Relaxed surfaces of VCrTeO6 (P42nm)

Miller indices refer to the conventional cell with roughly a = 4.6 Å, c = 9.1 Å. A slab's termination, or an adsorbate's site, needn't be the most stable one. Unless it was free, the lattice is the bulk crystal's, which may come from another functional.

A (110) slab with OH added as an adsorbate (12 Cr, 1 H, 73 O, 12 Te and 12 V atoms, net moment 0.4 μB), relaxed in r2SCAN+U with the first 36 atoms held:
110
Lattice="6.4699 0 0 0 18.1809 0 0 0 23.641" pbc="T T F"
O 6.453 4.724 6.1
O 6.454 7.641 6.092
O 0.008 13.813 6.101
O 0.007 16.73 6.091
O 0.013 1.539 6.194
O 6.449 10.63 6.195
V 0.015 0.16 7.137
V 6.446 9.251 7.138
Te 3.246 1.484 7.239
Te 3.215 10.575 7.239
Cr 6.462 3.22 7.333
O 4.516 3.307 7.296
O 1.951 3.367 7.275
O 1.974 6.119 7.286
O 4.459 6.105 7.269
Te 6.46 6.179 7.276
O 1.963 9.076 7.301
O 4.473 9.061 7.297
Cr 6.469 12.31 7.335
O 1.945 12.396 7.298
O 4.509 12.457 7.277
O 2.002 15.194 7.269
O 4.487 15.209 7.288
Te 0.002 15.27 7.276
O 1.989 18.151 7.297
O 4.498 18.166 7.3
V 3.23 4.547 7.505
Cr 3.217 7.571 7.451
V 3.231 13.638 7.506
Cr 3.244 16.661 7.451
O 0.017 1.602 8.646
O 6.456 4.714 8.62
O 6.45 7.605 8.594
O 6.445 10.692 8.648
O 0.006 13.805 8.621
O 0.012 16.695 8.594
O 3.232 1.616 9.177
O 3.24 10.7 9.183
O 3.24 7.626 9.328
O 3.235 16.717 9.331
O 3.239 4.648 9.359
O 3.235 13.727 9.357
O 1.326 6.149 10.547
O 1.268 0.11 10.576
V 3.236 0.15 10.568
O 5.204 0.101 10.56
Te 6.464 1.591 10.566
O 1.261 3.054 10.572
Cr 3.228 3.051 10.565
O 5.201 3.061 10.57
V 0 4.649 10.559
Te 3.236 6.187 10.599
O 5.146 6.153 10.583
Cr 0.006 7.629 10.564
O 1.264 9.2 10.559
V 3.233 9.215 10.594
O 5.205 9.192 10.582
Te 6.464 10.676 10.566
O 1.26 12.149 10.564
Cr 3.228 12.132 10.569
O 5.202 12.155 10.58
V 0.002 13.737 10.563
O 1.333 15.246 10.566
O 5.144 15.25 10.577
Te 3.239 15.255 10.569
Cr 0.007 16.726 10.564
O 3.21 4.626 11.783
O 3.209 7.619 11.835
O 3.225 13.73 11.79
O 3.226 16.72 11.805
O 3.256 1.619 11.957
O 3.23 10.725 11.96
O 6.435 1.587 12.499
O 0.031 4.695 12.511
O 0.066 7.597 12.532
O 0.008 10.699 12.497
O 0.017 13.803 12.519
O 0.023 16.698 12.541
V 3.231 4.597 13.632
V 3.233 13.643 13.642
O 4.531 9.086 13.698
Cr 3.233 16.688 13.681
O 1.958 0.02 13.835
Cr 0.007 3.218 13.806
O 1.951 3.221 13.808
O 4.52 6.128 13.769
Te 0.01 6.17 13.833
O 1.964 9.1 13.791
Cr 0.01 12.317 13.81
Te 0 15.27 13.848
O 4.495 18.148 13.81
Te 3.201 1.538 13.899
O 4.497 3.419 13.885
O 2.015 6.075 13.874
Cr 3.277 7.595 13.92
Te 3.238 10.561 13.89
O 1.957 12.398 13.872
O 4.522 12.477 13.859
O 1.994 15.214 13.885
O 4.483 15.234 13.853
V 6.431 0.155 13.994
V 0.002 9.251 13.972
O 6.425 1.519 14.945
O 6.447 10.611 14.931
O 0.022 4.729 15.03
O 6.451 7.663 15.009
O 0.001 13.833 15.043
O 0.002 16.763 15.025
O 3.341 7.704 15.728
H 4.254 7.617 16.042

A (110) slab with OH added as an adsorbate (12 Cr, 1 H, 73 O, 12 Te and 12 V atoms, net moment 1 μB), relaxed in r2SCAN+U with the first 36 atoms held:
110
Lattice="6.4699 0 0 0 18.1809 0 0 0 23.641" pbc="T T F"
O 6.453 4.724 6.1
O 6.454 7.641 6.092
O 0.008 13.813 6.101
O 0.007 16.73 6.091
O 0.013 1.539 6.194
O 6.449 10.63 6.195
V 0.015 0.16 7.137
V 6.446 9.251 7.138
Te 3.246 1.484 7.239
Te 3.215 10.575 7.239
Cr 6.462 3.22 7.333
O 4.516 3.307 7.296
O 1.951 3.367 7.275
O 1.974 6.119 7.286
O 4.459 6.105 7.269
Te 6.46 6.179 7.276
O 1.963 9.076 7.301
O 4.473 9.061 7.297
Cr 6.469 12.31 7.335
O 1.945 12.396 7.298
O 4.509 12.457 7.277
O 2.002 15.194 7.269
O 4.487 15.209 7.288
Te 0.002 15.27 7.276
O 1.989 18.151 7.297
O 4.498 18.166 7.3
V 3.23 4.547 7.505
Cr 3.217 7.571 7.451
V 3.231 13.638 7.506
Cr 3.244 16.661 7.451
O 0.017 1.602 8.646
O 6.456 4.714 8.62
O 6.45 7.605 8.594
O 6.445 10.692 8.648
O 0.006 13.805 8.621
O 0.012 16.695 8.594
O 3.233 1.615 9.178
O 3.239 10.701 9.183
O 3.234 7.626 9.324
O 3.24 16.715 9.334
O 3.237 4.646 9.359
O 3.234 13.724 9.359
O 1.322 6.147 10.549
O 1.27 0.11 10.579
V 3.239 0.147 10.572
O 5.207 0.098 10.568
Te 6.466 1.593 10.569
O 1.263 3.056 10.568
Cr 3.229 3.052 10.567
O 5.2 3.061 10.563
V 6.467 4.647 10.554
Te 3.233 6.184 10.592
O 5.144 6.153 10.579
Cr 0.003 7.625 10.555
O 1.258 9.201 10.561
V 3.231 9.215 10.59
O 5.2 9.185 10.57
Te 6.455 10.67 10.562
O 1.254 12.137 10.578
Cr 3.222 12.126 10.571
O 5.199 12.154 10.583
V 0.004 13.732 10.569
O 1.337 15.24 10.565
O 5.147 15.246 10.586
Te 3.243 15.252 10.57
Cr 0.014 16.724 10.569
O 3.214 4.633 11.787
O 3.21 7.622 11.818
O 3.211 13.725 11.79
O 3.221 16.712 11.812
O 3.254 1.62 11.954
O 3.252 10.725 11.959
O 6.437 1.603 12.497
O 0.02 4.692 12.509
O 0.058 7.591 12.528
O 6.441 10.678 12.503
O 0.024 13.793 12.53
O 0.051 16.684 12.548
V 3.231 4.605 13.644
V 3.236 13.686 13.645
O 4.576 9.097 13.654
O 1.894 9.162 13.72
Cr 3.245 16.695 13.693
Cr 0.01 3.214 13.813
O 1.953 3.233 13.814
O 4.521 6.148 13.811
Te 0.005 6.156 13.814
O 1.944 12.282 13.824
Cr 6.467 12.306 13.811
O 4.493 15.234 13.834
O 4.49 18.147 13.817
O 1.976 0.018 13.855
Te 3.212 1.529 13.897
O 4.499 3.437 13.888
O 1.989 6.089 13.877
Cr 3.245 7.621 13.872
Te 3.146 10.609 13.896
O 4.49 12.534 13.909
O 2.018 15.178 13.912
Te 0.002 15.271 13.868
V 6.446 0.168 14.004
V 6.37 9.228 13.966
O 6.394 10.579 14.928
O 6.43 1.539 14.956
O 0.018 4.747 15.041
O 6.454 7.749 14.975
O 0.023 13.806 15.039
O 0.01 16.726 15.052
O 3.264 7.878 15.7
H 4.122 7.683 16.095

A (110) slab with OH added as an adsorbate (12 Cr, 1 H, 73 O, 12 Te and 12 V atoms, net moment 1 μB), relaxed in r2SCAN+U with the first 36 atoms held:
110
Lattice="6.4699 0 0 0 18.1809 0 0 0 23.641" pbc="T T F"
O 6.453 4.724 6.1
O 6.454 7.641 6.092
O 0.008 13.813 6.101
O 0.007 16.73 6.091
O 0.013 1.539 6.194
O 6.449 10.63 6.195
V 0.015 0.16 7.137
V 6.446 9.251 7.138
Te 3.246 1.484 7.239
Te 3.215 10.575 7.239
Cr 6.462 3.22 7.333
O 4.516 3.307 7.296
O 1.951 3.367 7.275
O 1.974 6.119 7.286
O 4.459 6.105 7.269
Te 6.46 6.179 7.276
O 1.963 9.076 7.301
O 4.473 9.061 7.297
Cr 6.469 12.31 7.335
O 1.945 12.396 7.298
O 4.509 12.457 7.277
O 2.002 15.194 7.269
O 4.487 15.209 7.288
Te 0.002 15.27 7.276
O 1.989 18.151 7.297
O 4.498 18.166 7.3
V 3.23 4.547 7.505
Cr 3.217 7.571 7.451
V 3.231 13.638 7.506
Cr 3.244 16.661 7.451
O 0.017 1.602 8.646
O 6.456 4.714 8.62
O 6.45 7.605 8.594
O 6.445 10.692 8.648
O 0.006 13.805 8.621
O 0.012 16.695 8.594
O 3.233 1.616 9.179
O 3.239 10.702 9.183
O 3.233 7.627 9.324
O 3.239 16.717 9.333
O 3.236 4.648 9.36
O 3.234 13.727 9.358
O 1.322 6.149 10.549
O 1.27 0.112 10.58
V 3.239 0.149 10.572
O 5.207 0.1 10.568
Te 6.466 1.595 10.57
O 1.262 3.059 10.57
Cr 3.229 3.054 10.567
O 5.2 3.063 10.563
V 6.467 4.649 10.554
Te 3.232 6.186 10.591
O 5.143 6.155 10.577
Cr 0.002 7.627 10.555
O 1.258 9.202 10.563
V 3.23 9.218 10.591
O 5.2 9.187 10.57
Te 6.454 10.673 10.562
O 1.254 12.139 10.576
Cr 3.222 12.128 10.57
O 5.199 12.157 10.58
V 0.004 13.735 10.568
O 1.337 15.242 10.565
O 5.147 15.248 10.585
Te 3.243 15.255 10.57
Cr 0.013 16.726 10.569
O 3.217 4.637 11.789
O 3.213 7.621 11.819
O 3.212 13.727 11.79
O 3.222 16.714 11.812
O 3.254 1.623 11.955
O 3.255 10.73 11.957
O 6.436 1.608 12.498
O 0.015 4.699 12.512
O 0.053 7.591 12.527
O 6.439 10.686 12.501
O 0.023 13.797 12.53
O 0.05 16.687 12.547
V 3.229 4.611 13.646
O 4.58 9.104 13.642
V 3.235 13.687 13.645
O 1.891 9.169 13.699
Cr 3.245 16.697 13.692
Cr 0.009 3.219 13.814
O 1.952 3.24 13.815
Te 0.003 6.162 13.818
O 4.517 6.157 13.836
O 1.945 12.286 13.824
Cr 6.466 12.31 13.81
O 4.493 15.236 13.836
O 4.489 18.149 13.818
O 1.976 0.021 13.856
Te 3.213 1.531 13.896
O 4.498 3.445 13.892
O 1.989 6.098 13.883
Cr 3.241 7.633 13.87
Te 3.147 10.611 13.895
O 4.49 12.535 13.909
O 2.018 15.181 13.91
Te 0.002 15.275 13.867
V 6.446 0.172 14.004
V 6.369 9.233 13.963
O 6.394 10.582 14.927
O 6.43 1.543 14.956
O 0.02 4.751 15.044
O 6.458 7.757 14.975
O 0.023 13.81 15.039
O 0.01 16.729 15.052
O 3.235 7.971 15.689
H 4.045 7.701 16.134

A (110) slab (12 Cr, 72 O, 12 Te and 12 V atoms), relaxed in r2SCAN+U with the first 36 atoms held:
108
Lattice="6.4699 0 0 0 18.1809 0 0 0 23.641" pbc="T T F"
O 6.453 4.724 6.1
O 6.454 7.641 6.092
O 0.008 13.813 6.101
O 0.007 16.73 6.091
O 0.013 1.539 6.194
O 6.449 10.63 6.195
V 0.015 0.16 7.137
V 6.446 9.251 7.138
Te 3.246 1.484 7.239
Te 3.215 10.575 7.239
Cr 6.462 3.22 7.333
O 4.516 3.307 7.296
O 1.951 3.367 7.275
O 1.974 6.119 7.286
O 4.459 6.105 7.269
Te 6.46 6.179 7.276
O 1.963 9.076 7.301
O 4.473 9.061 7.297
Cr 6.469 12.31 7.335
O 1.945 12.396 7.298
O 4.509 12.457 7.277
O 2.002 15.194 7.269
O 4.487 15.209 7.288
Te 0.002 15.27 7.276
O 1.989 18.151 7.297
O 4.498 18.166 7.3
V 3.23 4.547 7.505
Cr 3.217 7.571 7.451
V 3.231 13.638 7.506
Cr 3.244 16.661 7.451
O 0.017 1.602 8.646
O 6.456 4.714 8.62
O 6.45 7.605 8.594
O 6.445 10.692 8.648
O 0.006 13.805 8.621
O 0.012 16.695 8.594
O 3.231 1.615 9.178
O 3.235 10.706 9.179
O 3.231 7.627 9.331
O 3.238 16.717 9.331
O 3.235 4.635 9.356
O 3.232 13.726 9.357
O 1.271 0.109 10.574
V 3.237 0.146 10.57
O 5.205 0.104 10.565
Te -0.001 1.593 10.569
Cr 3.231 3.043 10.569
O 1.264 3.062 10.57
O 5.201 3.062 10.568
V 6.466 4.651 10.57
O 1.325 6.157 10.561
Te 3.229 6.165 10.569
O 5.134 6.16 10.579
Cr 6.466 7.636 10.57
O 1.259 9.201 10.567
V 3.228 9.236 10.57
O 5.194 9.193 10.574
Te 6.456 10.683 10.57
O 1.258 12.147 10.569
Cr 3.224 12.134 10.57
O 5.195 12.159 10.572
V 0.001 13.741 10.57
O 1.336 15.247 10.565
Te 3.24 15.255 10.57
O 5.144 15.251 10.575
Cr 0.009 16.727 10.57
O 3.22 4.635 11.783
O 3.215 7.626 11.809
O 3.224 13.726 11.784
O 3.229 16.717 11.809
O 3.243 1.615 11.959
O 3.236 10.706 11.96
O 6.456 1.602 12.492
O 0.012 4.714 12.52
O 0.023 7.605 12.546
O 6.448 10.693 12.493
O 0.015 13.804 12.52
O 0.028 16.694 12.546
V 3.227 4.551 13.634
V 3.229 13.644 13.637
Cr 3.233 7.572 13.689
Cr 3.24 16.665 13.689
Cr 0.005 3.22 13.805
O 1.95 3.282 13.848
O 4.482 6.127 13.842
O 4.482 9.053 13.824
Cr 0.005 12.309 13.806
O 1.949 12.367 13.843
O 4.488 15.22 13.844
O 4.489 18.147 13.825
Te 3.229 1.488 13.9
O 4.512 3.389 13.857
O 1.998 6.097 13.885
Te 6.465 6.18 13.864
O 1.973 9.084 13.855
Te 3.222 10.577 13.9
O 4.511 12.485 13.863
O 2.004 15.187 13.885
Te 0 15.27 13.865
O 1.979 18.175 13.854
V 6.459 0.161 14.002
V 6.45 9.251 14.001
O 6.443 1.539 14.945
O 6.436 10.628 14.946
O 0.002 4.724 15.039
O 6.468 7.64 15.049
O 0.008 13.813 15.039
O 0.007 16.73 15.048

A (110) slab with O added as an adsorbate (12 Cr, 73 O, 12 Te and 12 V atoms, net moment 2 μB), relaxed in r2SCAN+U with the first 36 atoms held:
109
Lattice="6.4699 0 0 0 18.1809 0 0 0 23.641" pbc="T T F"
O 6.453 4.724 6.1
O 6.454 7.641 6.092
O 0.008 13.813 6.101
O 0.007 16.73 6.091
O 0.013 1.539 6.194
O 6.449 10.63 6.195
V 0.015 0.16 7.137
V 6.446 9.251 7.138
Te 3.246 1.484 7.239
Te 3.215 10.575 7.239
Cr 6.462 3.22 7.333
O 4.516 3.307 7.296
O 1.951 3.367 7.275
O 1.974 6.119 7.286
O 4.459 6.105 7.269
Te 6.46 6.179 7.276
O 1.963 9.076 7.301
O 4.473 9.061 7.297
Cr 6.469 12.31 7.335
O 1.945 12.396 7.298
O 4.509 12.457 7.277
O 2.002 15.194 7.269
O 4.487 15.209 7.288
Te 0.002 15.27 7.276
O 1.989 18.151 7.297
O 4.498 18.166 7.3
V 3.23 4.547 7.505
Cr 3.217 7.571 7.451
V 3.231 13.638 7.506
Cr 3.244 16.661 7.451
O 0.017 1.602 8.646
O 6.456 4.714 8.62
O 6.45 7.605 8.594
O 6.445 10.692 8.648
O 0.006 13.805 8.621
O 0.012 16.695 8.594
O 3.224 1.579 9.161
O 3.233 10.709 9.181
O 3.232 7.624 9.339
O 3.223 16.746 9.336
O 3.232 4.66 9.35
O 3.225 13.749 9.358
Cr 3.234 3.042 10.485
O 5.201 3.066 10.541
O 1.248 0.103 10.58
O 5.209 0.109 10.557
Te 6.468 1.588 10.57
O 1.264 3.068 10.55
V 6.465 4.642 10.568
O 5.13 6.147 10.584
O 1.328 6.151 10.582
Te 3.229 6.169 10.581
Cr 6.461 7.635 10.576
O 1.261 9.191 10.565
V 3.229 9.238 10.574
O 5.198 9.198 10.587
Te 0 10.689 10.572
O 1.262 12.163 10.566
Cr 3.234 12.154 10.568
O 5.202 12.155 10.575
V 6.462 13.752 10.571
O 1.32 15.262 10.588
Te 3.226 15.293 10.58
O 5.131 15.26 10.563
Cr 6.458 16.733 10.57
V 3.229 0.217 10.689
O 3.232 1.536 11.686
O 3.234 4.586 11.782
O 3.236 7.615 11.827
O 3.244 13.746 11.782
O 3.238 16.741 11.827
O 3.211 10.709 11.95
O 6.454 1.636 12.493
O 0.002 4.701 12.527
O 0.035 10.697 12.495
O 6.437 13.824 12.521
O 6.459 7.581 12.551
O 6.415 16.74 12.551
V 3.236 4.439 13.608
V 3.228 13.692 13.64
Cr 3.242 7.557 13.711
O 1.969 0.166 13.845
Cr 0.001 3.223 13.831
O 1.992 9.032 13.832
O 4.509 12.336 13.811
Cr 6.451 12.333 13.808
O 1.951 15.257 13.819
Cr 3.205 16.722 13.828
O 4.45 0.176 13.869
O 1.97 3.381 13.894
O 4.503 3.385 13.895
O 2.028 6.058 13.866
O 4.454 6.053 13.871
Te 0.002 6.16 13.872
O 4.5 9.09 13.85
Te 3.259 10.596 13.891
O 1.958 12.54 13.882
O 4.443 15.207 13.882
Te 6.454 15.302 13.857
V 6.443 0.214 14.009
V 0.034 9.253 14.002
O 0.042 10.629 14.943
O 6.463 1.596 14.989
O 0.002 7.622 15.049
O 6.431 13.846 15.036
O 6.438 16.803 15.016
O 0.007 4.719 15.067
Te 3.196 0.805 15.174
O 3.192 17.239 15.798

A (110) slab (12 Cr, 72 O, 12 Te and 12 V atoms, net moment 2 μB), relaxed in r2SCAN+U with the first 36 atoms held:
108
Lattice="6.4699 0 0 0 18.1809 0 0 0 23.641" pbc="T T F"
O 6.453 4.724 6.1
O 6.454 7.641 6.092
O 0.008 13.813 6.101
O 0.007 16.73 6.091
O 0.013 1.539 6.194
O 6.449 10.63 6.195
V 0.015 0.16 7.137
V 6.446 9.251 7.138
Te 3.246 1.484 7.239
Te 3.215 10.575 7.239
Cr 6.462 3.22 7.333
O 4.516 3.307 7.296
O 1.951 3.367 7.275
O 1.974 6.119 7.286
O 4.459 6.105 7.269
Te 6.46 6.179 7.276
O 1.963 9.076 7.301
O 4.473 9.061 7.297
Cr 6.469 12.31 7.335
O 1.945 12.396 7.298
O 4.509 12.457 7.277
O 2.002 15.194 7.269
O 4.487 15.209 7.288
Te 0.002 15.27 7.276
O 1.989 18.151 7.297
O 4.498 18.166 7.3
V 3.23 4.547 7.505
Cr 3.217 7.571 7.451
V 3.231 13.638 7.506
Cr 3.244 16.661 7.451
O 0.017 1.602 8.646
O 6.456 4.714 8.62
O 6.45 7.605 8.594
O 6.445 10.692 8.648
O 0.006 13.805 8.621
O 0.012 16.695 8.594
O 3.223 1.585 9.16
O 3.233 10.71 9.182
O 3.232 7.624 9.338
O 3.223 16.742 9.332
O 3.231 4.658 9.35
O 3.225 13.744 9.358
Cr 3.233 3.045 10.494
O 5.201 3.063 10.548
O 1.248 0.101 10.576
O 5.209 0.107 10.552
Te 6.467 1.586 10.575
O 1.263 3.065 10.558
V 6.465 4.642 10.572
O 5.13 6.149 10.581
O 1.327 6.153 10.581
Te 3.228 6.166 10.582
Cr 6.461 7.635 10.577
O 1.261 9.192 10.565
V 3.229 9.236 10.572
O 5.198 9.2 10.586
Te 6.469 10.688 10.572
O 1.262 12.164 10.568
Cr 3.234 12.151 10.57
O 5.201 12.156 10.576
V 6.462 13.751 10.571
O 1.321 15.262 10.591
Te 3.226 15.288 10.568
O 5.13 15.261 10.565
Cr 6.458 16.734 10.571
V 3.229 0.229 10.672
O 3.233 1.526 11.695
O 3.233 4.592 11.775
O 3.236 7.618 11.825
O 3.244 13.752 11.783
O 3.238 16.752 11.807
O 3.211 10.709 11.95
O 6.453 1.615 12.501
O 6.468 4.702 12.526
O 0.033 10.699 12.495
O 6.436 13.825 12.525
O 6.458 7.587 12.552
O 6.415 16.735 12.564
V 3.234 4.436 13.611
V 3.228 13.689 13.64
Cr 3.24 7.554 13.709
Cr 6.467 3.22 13.831
O 1.991 9.037 13.833
O 4.508 12.342 13.814
Cr 6.449 12.328 13.809
O 1.952 15.263 13.844
Cr 3.205 16.734 13.753
O 1.963 0.095 13.913
O 4.455 0.098 13.937
O 1.96 3.391 13.87
O 4.505 3.39 13.875
O 2.022 6.068 13.866
O 4.456 6.062 13.873
Te 0 6.16 13.873
O 4.498 9.092 13.852
Te 3.256 10.589 13.89
O 1.956 12.543 13.882
O 4.443 15.217 13.902
Te 6.453 15.295 13.865
V 6.442 0.194 14.033
V 0.032 9.25 14.003
O 0.04 10.631 14.943
O 6.461 1.585 14.995
O 0.001 7.627 15.049
O 6.43 13.84 15.044
O 0.005 4.719 15.067
O 6.442 16.779 15.054
Te 3.197 0.76 15.28

A (110) slab with O2H added as an adsorbate (12 Cr, 1 H, 74 O, 12 Te and 12 V atoms, net moment 1 μB), relaxed in r2SCAN+U with the first 36 atoms held:
111
Lattice="6.4699 0 0 0 18.1809 0 0 0 23.641" pbc="T T F"
O 6.453 4.724 6.1
O 6.454 7.641 6.092
O 0.008 13.813 6.101
O 0.007 16.73 6.091
O 0.013 1.539 6.194
O 6.449 10.63 6.195
V 0.015 0.16 7.137
V 6.446 9.251 7.138
Te 3.246 1.484 7.239
Te 3.215 10.575 7.239
Cr 6.462 3.22 7.333
O 4.516 3.307 7.296
O 1.951 3.367 7.275
O 1.974 6.119 7.286
O 4.459 6.105 7.269
Te 6.46 6.179 7.276
O 1.963 9.076 7.301
O 4.473 9.061 7.297
Cr 6.469 12.31 7.335
O 1.945 12.396 7.298
O 4.509 12.457 7.277
O 2.002 15.194 7.269
O 4.487 15.209 7.288
Te 0.002 15.27 7.276
O 1.989 18.151 7.297
O 4.498 18.166 7.3
V 3.23 4.547 7.505
Cr 3.217 7.571 7.451
V 3.231 13.638 7.506
Cr 3.244 16.661 7.451
O 0.017 1.602 8.646
O 6.456 4.714 8.62
O 6.45 7.605 8.594
O 6.445 10.692 8.648
O 0.006 13.805 8.621
O 0.012 16.695 8.594
O 3.234 1.615 9.177
O 3.231 10.702 9.181
O 3.22 7.625 9.333
O 3.248 16.718 9.332
O 3.233 4.648 9.359
O 3.233 13.729 9.356
O 1.28 0.103 10.565
V 3.243 0.148 10.57
O 5.216 0.11 10.579
Te 0.017 1.594 10.568
O 1.272 3.071 10.56
Cr 3.244 3.05 10.562
O 5.21 3.052 10.57
V 6.46 4.649 10.559
O 1.309 6.156 10.567
Te 3.217 6.181 10.595
O 5.126 6.155 10.571
Cr 6.452 7.632 10.561
O 1.249 9.199 10.572
V 3.222 9.222 10.585
O 5.188 9.193 10.565
Te 6.45 10.677 10.566
O 1.253 12.142 10.573
Cr 3.22 12.133 10.564
O 5.196 12.159 10.574
V 0.006 13.738 10.569
O 1.343 15.247 10.568
O 5.153 15.248 10.578
Te 3.248 15.256 10.569
Cr 0.015 16.727 10.569
O 3.234 4.625 11.782
O 3.216 7.624 11.836
O 3.226 13.727 11.784
O 3.245 16.716 11.81
O 3.238 10.723 11.947
O 3.222 1.618 11.954
O 0.049 1.605 12.495
O 6.453 4.701 12.51
O 6.447 7.607 12.529
O 6.43 10.69 12.499
O 0.026 13.802 12.526
O 0.034 16.692 12.547
V 3.233 4.575 13.635
V 3.238 13.663 13.638
O 4.494 9.083 13.732
Cr 3.267 16.681 13.69
O 4.521 0.01 13.837
O 4.521 3.246 13.812
Cr 6.463 3.218 13.806
O 1.95 6.128 13.796
O 4.458 6.092 13.811
Te 6.457 6.177 13.824
Cr 3.208 7.577 13.837
O 1.924 9.126 13.774
Cr 0.008 12.311 13.808
O 1.95 12.335 13.821
O 4.51 15.223 13.848
O 2.008 18.143 13.839
Te 3.271 1.509 13.895
O 1.964 3.414 13.893
Te 3.194 10.593 13.879
O 4.505 12.506 13.887
O 2.031 15.189 13.893
Te 0.014 15.273 13.866
V 0.049 0.167 14.002
V 6.41 9.251 13.98
O 6.413 10.601 14.949
O 0.046 1.541 14.953
O 6.429 4.746 15.031
O 6.433 7.678 15.007
O 0.036 13.813 15.041
O 0.025 16.731 15.052
O 3.255 7.69 15.72
O 3.253 6.449 16.338
H 3.363 6.697 17.27

A (110) slab with O2H added as an adsorbate (12 Cr, 1 H, 74 O, 12 Te and 12 V atoms, net moment 1 μB), relaxed in r2SCAN+U with the first 36 atoms held:
111
Lattice="6.4699 0 0 0 18.1809 0 0 0 23.641" pbc="T T F"
O 6.453 4.724 6.1
O 6.454 7.641 6.092
O 0.008 13.813 6.101
O 0.007 16.73 6.091
O 0.013 1.539 6.194
O 6.449 10.63 6.195
V 0.015 0.16 7.137
V 6.446 9.251 7.138
Te 3.246 1.484 7.239
Te 3.215 10.575 7.239
Cr 6.462 3.22 7.333
O 4.516 3.307 7.296
O 1.951 3.367 7.275
O 1.974 6.119 7.286
O 4.459 6.105 7.269
Te 6.46 6.179 7.276
O 1.963 9.076 7.301
O 4.473 9.061 7.297
Cr 6.469 12.31 7.335
O 1.945 12.396 7.298
O 4.509 12.457 7.277
O 2.002 15.194 7.269
O 4.487 15.209 7.288
Te 0.002 15.27 7.276
O 1.989 18.151 7.297
O 4.498 18.166 7.3
V 3.23 4.547 7.505
Cr 3.217 7.571 7.451
V 3.231 13.638 7.506
Cr 3.244 16.661 7.451
O 0.017 1.602 8.646
O 6.456 4.714 8.62
O 6.45 7.605 8.594
O 6.445 10.692 8.648
O 0.006 13.805 8.621
O 0.012 16.695 8.594
O 3.232 1.614 9.179
O 3.24 10.705 9.179
O 3.237 7.612 9.327
O 3.24 16.712 9.332
O 3.24 4.647 9.366
O 3.234 13.724 9.359
V 6.468 4.649 10.548
Cr 0.002 7.642 10.549
O 1.262 9.203 10.542
O 1.271 0.108 10.578
V 3.237 0.139 10.557
O 5.206 0.11 10.577
Te 0.004 1.595 10.564
O 1.268 3.059 10.558
Cr 3.235 3.056 10.559
O 5.203 3.054 10.57
O 1.322 6.151 10.556
Te 3.232 6.186 10.615
O 5.142 6.153 10.58
V 3.23 9.22 10.573
O 5.201 9.197 10.569
Te 6.464 10.679 10.574
Cr 3.23 12.125 10.577
O 1.263 12.15 10.569
O 5.201 12.155 10.584
V 0.003 13.739 10.571
Te 3.24 15.248 10.575
O 1.334 15.252 10.574
O 5.145 15.252 10.581
Cr 0.005 16.727 10.571
O 3.211 4.603 11.799
O 3.199 7.665 11.815
O 3.231 13.726 11.79
O 3.237 16.724 11.81
O 3.228 1.618 11.96
O 3.227 10.694 11.969
O 0.011 1.617 12.501
O 0.033 4.675 12.486
O 0.062 7.642 12.5
O 0.015 10.693 12.503
O 0.017 13.81 12.525
O 0.006 16.713 12.556
O 4.522 6.091 13.473
V 3.241 13.605 13.646
V 3.222 4.601 13.694
O 1.981 6.051 13.672
Cr 3.238 16.636 13.689
Cr 6.458 3.237 13.799
O 4.492 3.405 13.846
Te 6.465 6.194 13.755
O 4.518 9.04 13.836
Cr 0.014 12.312 13.818
Te 3.231 1.453 13.874
O 1.959 3.419 13.878
Cr 3.265 7.495 13.855
O 1.992 9.047 13.918
Te 3.254 10.511 13.904
O 1.957 12.42 13.882
O 4.537 12.456 13.861
O 1.996 15.205 13.873
O 4.487 15.211 13.861
Te 0.005 15.27 13.865
O 1.984 18.16 13.872
O 4.485 18.167 13.863
V 0 0.163 14.011
V 0.013 9.254 14.016
O 6.459 1.567 14.936
O 6.377 4.774 15
O 6.46 7.595 14.992
O 6.465 10.632 14.958
O 0.001 16.749 15.045
O 0.007 13.828 15.051
O 3.49 5.373 15.629
O 3.392 6.827 15.684
H 4.446 5.233 15.818
